Relaxed point defects in Ti4GeSi3 (P21/m)

Each is one defect in a periodic cell, named by the atoms that it adds and removes. Nearby atoms may have rearranged, and its site needn't be the most stable one. Unless it was free, the lattice is the bulk crystal's, which may come from another functional.

One interstitial Si atom (Ge8Si25Ti32), relaxed in r2SCAN with the lattice free:
65
Lattice="-4.9475 0 -13.2092 9.968 7.3703 13.1832 9.968 -7.3703 13.1833" pbc="T T T"
Ti 0.684 -2.762 -5.462
Ti 0.675 0.917 -5.43
Si 0.781 -0.932 -3.61
Si 0.772 2.712 -3.525
Ti 1.838 -2.762 -2.106
Ti 1.847 0.892 -2.096
Si 1.815 -0.927 -0.292
Si 1.831 2.764 -0.307
Si 3.254 -2.762 0.256
Si 3.242 0.922 0.274
Ti 5.68 -6.433 1.06
Ti 5.689 -2.762 1.075
Ti 5.68 0.908 1.06
Ti 5.669 4.608 1.095
Ti 3.227 -0.954 2.064
Ti 3.231 2.759 2.074
Ge 5.814 2.714 2.91
Ge 5.814 6.502 2.91
Ge 5.867 -4.605 2.951
Ge 5.867 -0.92 2.951
Si 4.404 -2.762 3.543
Si 4.263 0.844 3.507
Ti 7.076 4.608 4.21
Ti 6.905 -6.461 4.49
Ti 6.931 -2.762 4.508
Ti 6.905 0.937 4.49
Ti 4.343 -0.935 5.433
Ti 4.293 2.47 5.388
Si 6.779 -4.625 6.318
Si 6.779 -0.9 6.318
Si 6.772 2.783 6.306
Si 6.772 6.432 6.306
Si 8.199 -6.491 6.93
Si 8.211 -2.762 6.883
Si 8.199 0.966 6.93
Si 8.242 4.608 6.859
Ti 10.643 0.928 7.753
Ti 10.634 -2.762 8.024
Ti 8.125 -4.594 8.716
Ti 8.125 -0.931 8.716
Ti 8.088 2.795 8.697
Ti 8.088 6.421 8.697
Si 10.749 2.777 9.573
Si 10.74 -0.866 9.658
Ge 9.196 -6.472 10.21
Ge 9.196 0.947 10.21
Ge 9.217 4.608 10.21
Ge 9.2 -2.762 10.273
Ti 11.82 -2.762 11.077
Ti 11.815 0.953 11.088
Ti 9.356 -4.62 12.093
Ti 9.356 -0.905 12.093
Ti 9.356 2.768 12.076
Ti 9.356 6.448 12.076
Si 11.799 -0.919 12.876
Si 11.783 2.772 12.892
Si 13.215 -2.762 13.461
Si 13.21 0.924 13.457
Ti 13.195 2.799 15.247
Ti 13.199 -0.914 15.257
Si 14.243 -2.762 16.744
Si 14.231 1.002 16.69
Ti 14.261 -0.625 18.571
Ti 14.311 2.781 18.616
Si 15.239 -2.762 18.906
